Relaxed structures from a DFT study of CH3CH(CH3)NCH2 adsorbed on Ni/Si-terminated NiSi(010) (axes b < a < c)

They can include metastable forms and reference structures, such as a clean host or a free molecule. Learned potentials proposed many of the starting structures, and made any amorphous part.

A slab (C4H9NNi40Si40), relaxed in rev-vdW-DF2 with the first 32 atoms held:
94
Lattice="11.2008 0 0 -5.6004 10.3126 0 0 0 25" pbc="T T F"
Ni 1.742 0.04 6
Ni 7.342 0.04 6
Si -0.473 0.931 6
Si 5.128 0.931 6
Ni 1.058 2.618 6
Ni 6.659 2.618 6
Si 3.273 3.509 6
Si 8.873 3.509 6
Ni 1.742 5.196 6
Ni 7.343 5.196 6
Si -0.473 6.087 6
Si 5.128 6.087 6
Ni 1.058 7.774 6
Ni 6.659 7.774 6
Si -2.328 8.666 6
Si 3.273 8.666 6
Si 2.328 1.647 7.682
Si 7.928 1.647 7.682
Ni -1.058 2.538 7.682
Ni 4.542 2.538 7.682
Si 0.473 4.225 7.682
Si 6.073 4.225 7.682
Ni -1.742 5.117 7.682
Ni 3.858 5.117 7.682
Si -3.273 6.803 7.682
Si 2.328 6.803 7.682
Ni -1.058 7.695 7.682
Ni 4.542 7.695 7.682
Si 0.473 9.382 7.682
Si 6.073 9.382 7.682
Ni -1.742 10.273 7.682
Ni 3.858 10.273 7.682
Si 5.131 0.95 9.334
Ni 1.046 2.625 9.339
Ni 6.658 2.626 9.342
Si 8.86 3.522 9.344
Si -0.457 6.096 9.349
Ni 6.649 7.784 9.341
Si -2.359 8.674 9.329
Si 3.273 8.681 9.345
Ni 7.354 0.046 9.357
Ni 1.733 0.05 9.364
Si -0.471 0.905 9.366
Si 3.262 3.527 9.354
Ni 1.752 5.213 9.369
Ni 7.334 5.21 9.392
Si 5.133 6.076 9.352
Ni 1.07 7.792 9.389
Si 7.957 1.613 11.022
Si 2.304 1.66 11.032
Ni -1.066 2.522 10.986
Ni 4.501 2.536 11.027
Si 0.445 4.212 11.016
Si 6.049 4.176 11.032
Ni -1.732 5.13 11.019
Ni -1.087 7.72 10.981
Ni 4.549 7.684 10.986
Si 0.419 9.428 11.002
Ni -1.752 10.308 10.989
Ni 3.889 5.127 11.091
Si 2.376 6.814 11.062
Si -3.261 6.851 11.053
Si 6.099 9.345 11.082
Ni 3.904 10.242 11.108
Ni 1.718 5.227 12.543
Ni 7.361 5.196 12.48
Ni 1.017 7.845 12.48
Ni 1.751 0.113 12.602
Ni 7.31 0.063 12.556
Ni 6.669 2.607 12.551
Ni 1.035 2.67 12.586
Si 8.806 3.446 12.632
Si -0.385 6.091 12.614
Si 5.288 6.145 12.627
Si -0.395 0.94 12.688
Si 5.169 0.894 12.694
Si 3.158 3.485 12.662
Ni 6.755 7.853 12.697
Si 3.193 8.624 12.699
Si -2.344 8.715 12.656
N 5.2 7.114 14.144
C 4.064 8.042 14.317
H 7.378 5.397 14.808
H 3.273 7.571 14.932
H 4.414 8.938 14.863
H 5.023 4.513 15.221
H -3.441 7.101 15.204
C 7.146 6.236 15.494
C 5.661 6.573 15.469
H 3.734 5.587 15.823
C 4.811 5.37 15.882
H 5.493 7.398 16.184
H 7.437 5.918 16.507
H 5.041 5.068 16.914

A slab (C4H9NNi40Si40), relaxed in rev-vdW-DF2 with the first 32 atoms held:
94
Lattice="11.2008 0 0 -5.6004 10.3126 0 0 0 25" pbc="T T F"
Ni 1.742 0.04 6
Ni 7.342 0.04 6
Si -0.473 0.931 6
Si 5.128 0.931 6
Ni 1.058 2.618 6
Ni 6.659 2.618 6
Si 3.273 3.509 6
Si 8.873 3.509 6
Ni 1.742 5.196 6
Ni 7.343 5.196 6
Si -0.473 6.087 6
Si 5.128 6.087 6
Ni 1.058 7.774 6
Ni 6.659 7.774 6
Si -2.328 8.666 6
Si 3.273 8.666 6
Si 2.328 1.647 7.682
Si 7.928 1.647 7.682
Ni -1.058 2.538 7.682
Ni 4.542 2.538 7.682
Si 0.473 4.225 7.682
Si 6.073 4.225 7.682
Ni -1.742 5.117 7.682
Ni 3.858 5.117 7.682
Si -3.273 6.803 7.682
Si 2.328 6.803 7.682
Ni -1.058 7.695 7.682
Ni 4.542 7.695 7.682
Si 0.473 9.382 7.682
Si 6.073 9.382 7.682
Ni -1.742 10.273 7.682
Ni 3.858 10.273 7.682
Ni 1.746 0.04 9.336
Ni 7.358 0.042 9.342
Si -0.459 0.94 9.345
Si 8.854 3.514 9.346
Ni 1.755 5.203 9.339
Si -0.438 6.101 9.326
Si 5.134 6.108 9.341
Si -2.326 8.68 9.336
Si 5.141 0.948 9.353
Ni 1.067 2.634 9.395
Ni 6.65 2.637 9.37
Si 3.27 3.495 9.35
Ni 7.333 5.211 9.389
Ni 1.073 7.79 9.362
Ni 6.651 7.788 9.359
Si 3.28 8.643 9.374
Si 2.35 1.587 11.025
Si 7.953 1.632 11.022
Ni -1.073 2.547 11.01
Si 0.451 4.276 11.04
Ni -1.718 5.144 10.972
Ni 3.858 5.108 10.975
Si -3.224 6.851 11.008
Ni -1.051 7.721 10.996
Si 0.492 9.391 11.034
Si 6.048 9.352 11.029
Ni -1.7 10.269 11.024
Ni 3.872 10.262 11
Ni 4.513 2.546 11.088
Si 6.028 4.234 11.062
Si 2.306 6.769 11.081
Ni 4.501 7.661 11.114
Ni 1.034 2.627 12.46
Ni 6.683 2.649 12.546
Ni 7.386 5.263 12.483
Ni 1.733 0.034 12.563
Ni 7.357 0.085 12.589
Si -0.401 0.887 12.643
Si 8.793 3.511 12.623
Si 3.113 3.555 12.614
Ni 1.045 7.84 12.6
Ni 6.69 7.802 12.564
Si 5.233 0.909 12.666
Ni 1.646 5.261 12.681
Si 5.211 6.044 12.702
Si -0.456 6.12 12.658
Si -2.368 8.632 12.701
Si 3.191 8.67 12.693
N 3.186 4.555 14.105
C 4.318 5.473 14.315
H 3.972 6.381 14.839
H 5.095 5.001 14.945
H 1.726 3.379 14.982
C 2.564 4.002 15.352
H 3.932 2.307 15.454
H 1.327 5.767 15.64
C 3.527 3.092 16.113
C 1.985 5.108 16.227
H 4.368 3.653 16.546
H 2.776 5.719 16.688
H 2.995 2.599 16.94
H 1.392 4.663 17.039

A slab (C4H9NNi40Si40), relaxed in rev-vdW-DF2 with the first 32 atoms held:
94
Lattice="11.2008 0 0 -5.6004 10.3126 0 0 0 25" pbc="T T F"
Ni 1.742 0.04 6
Ni 7.342 0.04 6
Si -0.473 0.931 6
Si 5.128 0.931 6
Ni 1.058 2.618 6
Ni 6.659 2.618 6
Si 3.273 3.509 6
Si 8.873 3.509 6
Ni 1.742 5.196 6
Ni 7.343 5.196 6
Si -0.473 6.087 6
Si 5.128 6.087 6
Ni 1.058 7.774 6
Ni 6.659 7.774 6
Si -2.328 8.666 6
Si 3.273 8.666 6
Si 2.328 1.647 7.682
Si 7.928 1.647 7.682
Ni -1.058 2.538 7.682
Ni 4.542 2.538 7.682
Si 0.473 4.225 7.682
Si 6.073 4.225 7.682
Ni -1.742 5.117 7.682
Ni 3.858 5.117 7.682
Si -3.273 6.803 7.682
Si 2.328 6.803 7.682
Ni -1.058 7.695 7.682
Ni 4.542 7.695 7.682
Si 0.473 9.382 7.682
Si 6.073 9.382 7.682
Ni -1.742 10.273 7.682
Ni 3.858 10.273 7.682
Ni 1.724 0.059 9.347
Si 5.16 0.955 9.316
Ni 1.04 2.623 9.34
Si -0.436 6.083 9.33
Si -2.369 8.677 9.31
Ni 7.37 0.048 9.36
Si -0.497 0.924 9.378
Ni 6.665 2.637 9.363
Si 3.266 3.526 9.353
Si 8.862 3.502 9.351
Ni 1.755 5.209 9.374
Ni 7.329 5.197 9.39
Si 5.124 6.09 9.362
Ni 1.085 7.788 9.377
Ni 6.64 7.785 9.351
Si 3.291 8.676 9.369
Ni -1.068 7.703 10.918
Ni -1.736 10.298 10.925
Si 2.334 1.662 11.01
Ni -1.087 2.523 11.047
Ni 4.518 2.535 11.008
Si 0.439 4.193 11.017
Ni -1.734 5.106 10.989
Si -3.212 6.824 10.991
Si 0.43 9.416 10.988
Si 6.074 9.375 11.044
Si 7.935 1.611 11.058
Si 6.03 4.223 11.069
Ni 3.89 5.135 11.073
Si 2.363 6.815 11.077
Ni 4.538 7.7 11.063
Ni 3.886 10.252 11.138
Ni 1.817 0.066 12.544
Ni 1.699 5.212 12.527
Ni 7.342 5.274 12.511
Ni 0.968 7.84 12.496
Ni 6.817 7.86 12.533
Ni 7.29 0.035 12.574
Ni 6.624 2.615 12.558
Ni 1.074 2.653 12.577
Si 3.182 3.495 12.637
Si 8.74 3.501 12.643
Si -0.422 6.071 12.614
Si -0.32 0.913 12.662
Si 5.137 0.864 12.675
Si 5.232 6.208 12.728
Si -2.232 8.689 12.671
Si 3.183 8.595 12.763
N 3.789 8.018 14.305
C 4.364 6.672 14.397
H 3.603 5.905 14.651
H 7.948 0.066 14.868
H 5.128 6.65 15.198
H 9.673 0.222 15.318
H 1.14 8.157 15.282
C 3.26 8.527 15.593
C 3.124 10.045 15.588
H 2.011 6.762 15.972
C 1.937 7.859 15.986
H 4.023 8.259 16.349
H 8.412 0.088 16.581
H 1.633 8.167 16.998

A slab (C4H9NNi40Si40), relaxed in rev-vdW-DF2 with the first 32 atoms held:
94
Lattice="11.2008 0 0 -5.6004 10.3126 0 0 0 25" pbc="T T F"
Ni 1.742 0.04 6
Ni 7.342 0.04 6
Si -0.473 0.931 6
Si 5.128 0.931 6
Ni 1.058 2.618 6
Ni 6.659 2.618 6
Si 3.273 3.509 6
Si 8.873 3.509 6
Ni 1.742 5.196 6
Ni 7.343 5.196 6
Si -0.473 6.087 6
Si 5.128 6.087 6
Ni 1.058 7.774 6
Ni 6.659 7.774 6
Si -2.328 8.666 6
Si 3.273 8.666 6
Si 2.328 1.647 7.682
Si 7.928 1.647 7.682
Ni -1.058 2.538 7.682
Ni 4.542 2.538 7.682
Si 0.473 4.225 7.682
Si 6.073 4.225 7.682
Ni -1.742 5.117 7.682
Ni 3.858 5.117 7.682
Si -3.273 6.803 7.682
Si 2.328 6.803 7.682
Ni -1.058 7.695 7.682
Ni 4.542 7.695 7.682
Si 0.473 9.382 7.682
Si 6.073 9.382 7.682
Ni -1.742 10.273 7.682
Ni 3.858 10.273 7.682
Ni 1.758 0.045 9.341
Si -0.434 0.942 9.323
Si 5.129 0.946 9.344
Si 8.872 3.528 9.335
Ni 1.755 5.2 9.34
Ni 7.345 5.2 9.343
Si 5.143 6.102 9.343
Si 3.254 8.669 9.345
Ni 7.332 0.053 9.387
Ni 1.074 2.633 9.365
Ni 6.648 2.629 9.355
Si 3.276 3.485 9.37
Si -0.462 6.109 9.356
Ni 1.049 7.793 9.368
Ni 6.67 7.792 9.391
Si -2.325 8.65 9.357
Si 7.981 1.694 10.999
Ni -1.048 2.566 10.985
Si 0.491 4.24 11.032
Si 6.04 4.189 11.017
Ni -1.699 5.12 11.029
Ni 3.865 5.106 10.987
Si -3.247 6.76 11.031
Si 2.35 6.791 11.022
Ni 4.528 7.705 11.013
Si 6.054 9.432 11.042
Ni -1.743 10.258 10.991
Ni 3.885 10.299 10.964
Si 2.303 1.604 11.087
Ni 4.498 2.503 11.108
Ni -1.088 7.706 11.108
Si 0.434 9.386 11.063
Ni 7.395 0.109 12.479
Ni 7.333 5.182 12.536
Ni 6.636 7.792 12.471
Ni 6.696 2.646 12.554
Ni 1.04 2.683 12.595
Ni 1.759 5.242 12.589
Si 5.201 6.036 12.621
Ni 1.088 7.807 12.555
Si 3.198 8.668 12.627
Ni 1.636 0.101 12.696
Si 5.22 0.891 12.686
Si -0.469 0.967 12.655
Si 3.188 3.513 12.687
Si 8.838 3.473 12.694
Si -0.363 6.066 12.675
Si -2.482 8.726 12.656
N -2.384 9.713 14.163
C 4.348 0.337 14.308
H 4.013 1.252 14.827
H 6.652 7.998 14.9
H -0.468 10.186 14.939
H -2.99 7.143 15.102
H 0.881 0.154 15.529
C -3.62 7.954 15.499
C -2.899 9.293 15.509
C 1.814 0.07 16.108
H 2.304 1.054 16.11
H -1.997 9.181 16.142
H -3.908 7.69 16.527
H -4.043 10.13 17.148

A slab (C4H9NNi40Si40), relaxed in rev-vdW-DF2 with the first 32 atoms held:
94
Lattice="11.2008 0 0 -5.6004 10.3126 0 0 0 25" pbc="T T F"
Ni 1.742 0.04 6
Ni 7.342 0.04 6
Si -0.473 0.931 6
Si 5.128 0.931 6
Ni 1.058 2.618 6
Ni 6.659 2.618 6
Si 3.273 3.509 6
Si 8.873 3.509 6
Ni 1.742 5.196 6
Ni 7.343 5.196 6
Si -0.473 6.087 6
Si 5.128 6.087 6
Ni 1.058 7.774 6
Ni 6.659 7.774 6
Si -2.328 8.666 6
Si 3.273 8.666 6
Si 2.328 1.647 7.682
Si 7.928 1.647 7.682
Ni -1.058 2.538 7.682
Ni 4.542 2.538 7.682
Si 0.473 4.225 7.682
Si 6.073 4.225 7.682
Ni -1.742 5.117 7.682
Ni 3.858 5.117 7.682
Si -3.273 6.803 7.682
Si 2.328 6.803 7.682
Ni -1.058 7.695 7.682
Ni 4.542 7.695 7.682
Si 0.473 9.382 7.682
Si 6.073 9.382 7.682
Ni -1.742 10.273 7.682
Ni 3.858 10.273 7.682
Si -0.452 0.939 9.344
Ni 6.646 2.627 9.339
Si 3.275 3.522 9.346
Si 8.84 3.52 9.326
Si -0.47 6.107 9.336
Ni 1.057 7.782 9.343
Ni 6.647 7.782 9.34
Si 3.259 8.678 9.343
Ni 1.753 0.056 9.367
Ni 7.333 0.053 9.393
Si 5.129 0.919 9.355
Ni 1.072 2.635 9.387
Ni 1.755 5.201 9.356
Ni 7.332 5.207 9.366
Si 5.13 6.062 9.367
Si -2.337 8.684 9.356
Si 7.944 1.7 11.043
Ni 4.547 2.524 10.993
Ni -1.086 2.563 10.971
Si 0.417 4.271 10.998
Ni -1.754 5.148 10.989
Si -3.295 6.818 11.035
Si 2.36 6.767 11.018
Ni -1.102 7.694 11.03
Ni 4.536 7.679 10.987
Si 0.442 9.337 11.03
Si 6.049 9.368 11.019
Ni 3.872 10.288 11.01
Si 2.37 1.655 11.064
Si 6.099 4.182 11.085
Ni 3.905 5.085 11.106
Ni -1.714 10.284 11.1
Ni 7.363 0.055 12.466
Ni 1.009 2.69 12.48
Ni 1.067 7.762 12.536
Ni 1.712 0.071 12.552
Si -0.395 0.936 12.617
Ni 1.705 5.221 12.552
Ni 7.359 5.259 12.598
Ni 6.638 7.825 12.588
Si 3.199 8.613 12.62
Si 5.279 0.992 12.651
Ni 6.762 2.681 12.698
Si 3.185 3.471 12.691
Si 8.865 3.544 12.663
Si -0.435 6.051 12.691
Si 5.214 6.092 12.68
Si -2.44 8.644 12.676
N 5.173 1.96 14.167
C 4.052 2.909 14.313
H 4.397 3.82 14.835
H 7.314 0.212 14.9
H 3.263 2.453 14.944
H 0.142 9.69 15.084
C 6.381 0.175 15.492
C 5.678 1.524 15.51
H 7.513 2.676 15.54
H 4.774 1.419 16.14
C 6.579 2.597 16.119
H 6.1 3.586 16.13
H 1.058 10.21 16.521
H 6.833 2.332 17.156
